Relaxed surfaces of LiCdIn2 (P4/mmm)

Miller indices refer to the conventional cell with roughly a = 4.5 Å, c = 4.2 Å. A slab's termination, or an adsorbate's site, needn't be the most stable one. Unless it was free, the lattice is the bulk crystal's, which may come from another functional.

A (111) slab (6 Cd, 12 In and 6 Li atoms), relaxed in r2SCAN:
24
Lattice="6.2675 0 0 3.1373 5.4258 0 0 0 27.1711" pbc="T T F"
In 4.75 0.921 7.117
In 3.175 3.651 7.117
Cd 1.66 0.958 7.272
Li 6.315 3.643 7.263
Cd 7.849 4.528 9.742
In 6.246 1.805 9.768
In 4.69 4.504 9.768
Li 3.143 1.813 9.857
Li -0.001 0 12.339
Cd 4.696 2.709 12.326
In 7.826 2.717 12.297
In 6.27 5.415 12.297
Cd 1.558 0.899 14.845
Li 6.254 3.608 14.832
In 4.695 0.89 14.874
In 3.121 3.619 14.874
Li 3.111 1.795 17.314
In 6.275 1.802 17.403
In 4.701 4.53 17.403
Cd 7.809 4.505 17.429
Cd 4.593 2.65 19.899
Li 9.344 5.39 19.908
In 7.77 2.686 20.054
In 6.215 5.382 20.054

A (212) slab (14 Cd, 28 In and 14 Li atoms), relaxed in r2SCAN:
56
Lattice="6.2675 0 0 0.0071 18.7932 0 0 0 24.7202" pbc="T T F"
In 6.227 17.516 7.231
Li 3.142 17.507 7.333
Cd 1.654 5.534 7.895
In 4.609 5.542 7.861
In 1.56 15.02 8.009
Cd 4.74 15.037 8.093
In 6.225 3.051 8.531
Li 3.116 2.982 8.638
In 3.157 12.527 8.697
Li 6.267 12.509 8.86
In 1.555 0.461 9.173
Cd 4.677 0.455 9.273
In 4.696 9.946 9.43
Cd 1.621 10.001 9.47
In 0.021 7.352 9.669
Li 3.138 7.342 10.011
In 3.069 16.629 10.248
Li 6.246 16.663 10.321
In 1.553 4.64 10.828
Cd 4.732 4.676 10.786
Cd 1.548 14.026 10.985
In 4.655 14.032 11.066
Li 0.003 1.998 11.509
In 3.125 2.02 11.526
In 6.217 11.466 11.756
Li 3.109 11.46 11.852
In 1.562 8.872 12.36
Cd 4.695 8.872 12.36
Cd 1.565 18.268 12.36
In 4.699 18.268 12.36
Li 0.015 6.284 12.868
In 3.174 6.278 12.964
Li 3.12 15.745 13.212
In 6.266 15.724 13.195
Cd 1.576 3.718 13.736
In 4.736 3.712 13.654
In 1.571 13.103 13.892
Cd 4.659 13.067 13.934
Li 3.145 1.08 14.4
In 0.055 1.114 14.473
Li 6.253 10.401 14.71
In 3.102 10.391 15.051
Cd 1.502 7.742 15.25
In 4.695 7.798 15.29
Cd 4.714 17.289 15.447
In 1.568 17.282 15.547
Li 3.123 5.235 15.861
In 6.234 5.216 16.023
Li 0.007 14.761 16.082
In 3.165 14.692 16.19
Cd 4.65 2.707 16.627
In 1.563 2.723 16.711
Cd 1.469 12.209 16.826
In 4.782 12.202 16.859
Li 6.249 0.237 17.388
In 3.164 0.227 17.489

A (101) slab (10 Cd, 20 In and 10 Li atoms), relaxed in r2SCAN:
40
Lattice="6.2675 0 0 0 8.8586 0 0 0 30.0488" pbc="T T F"
Cd 1.539 6.644 7.443
In 4.846 6.644 7.362
In 3.219 4.456 8.692
In 3.219 8.831 8.692
Li 0.062 4.441 8.862
Li 0.062 8.847 8.862
In 1.615 2.215 10.11
Cd 4.755 2.215 10.123
In 1.635 6.644 10.519
Cd 4.689 6.644 10.459
In 0.005 0.01 11.92
Li 3.136 0.057 11.924
In 0.005 4.419 11.92
Li 3.136 4.372 11.924
Cd 1.618 2.215 13.333
In 4.719 2.215 13.398
In 4.716 6.644 13.5
Cd 1.55 6.644 13.565
Li 0.007 0 15.024
In 3.141 0 15.024
Li 0.007 4.429 15.024
In 3.141 4.429 15.024
In 1.566 2.215 16.549
Cd 4.732 2.215 16.484
In 1.562 6.644 16.651
Cd 4.663 6.644 16.716
In 0.009 4.439 18.129
Li 3.146 4.487 18.125
In 0.009 8.849 18.129
Li 3.146 8.801 18.125
In 4.647 2.215 19.53
Cd 1.593 2.215 19.59
Cd 1.527 6.644 19.926
In 4.667 6.644 19.938
Li 6.219 0.012 21.187
Li 6.219 4.417 21.187
In 3.062 0.027 21.357
In 3.062 4.402 21.357
Cd 4.743 2.215 22.606
In 1.436 2.215 22.687
